Relaxed surfaces of SnP2S6 (R3)

Miller indices refer to the conventional cell with roughly a = 6.1 Å, c = 20.3 Å. A slab's termination, or an adsorbate's site, needn't be the most stable one. Unless it was free, the lattice is the bulk crystal's, which may come from another functional.

A (0001) slab (4 P, 12 S and 2 Sn atoms), relaxed in r2SCAN+rVV10 with the first 8 atoms held:
18
Lattice="6.0167 0 0 -3.0084 5.2106 0 0 0 24.0809" pbc="T T F"
P 3.008 1.737 9.898
S 4.012 0.063 10.446
S 1.057 1.704 10.446
S 3.956 3.443 10.446
S -0.935 1.717 13.635
S 1.989 3.542 13.635
S -1.054 5.162 13.635
P 0 0 14.173
S 1.987 0.075 7.137
S 4.958 1.683 7.137
S 2.08 3.452 7.137
P 3.008 1.737 7.683
Sn 0 0 8.798
Sn 0 3.474 15.296
P 0 0 16.392
S 0.933 1.71 16.945
S -1.994 3.548 16.945
S 1.061 5.164 16.945
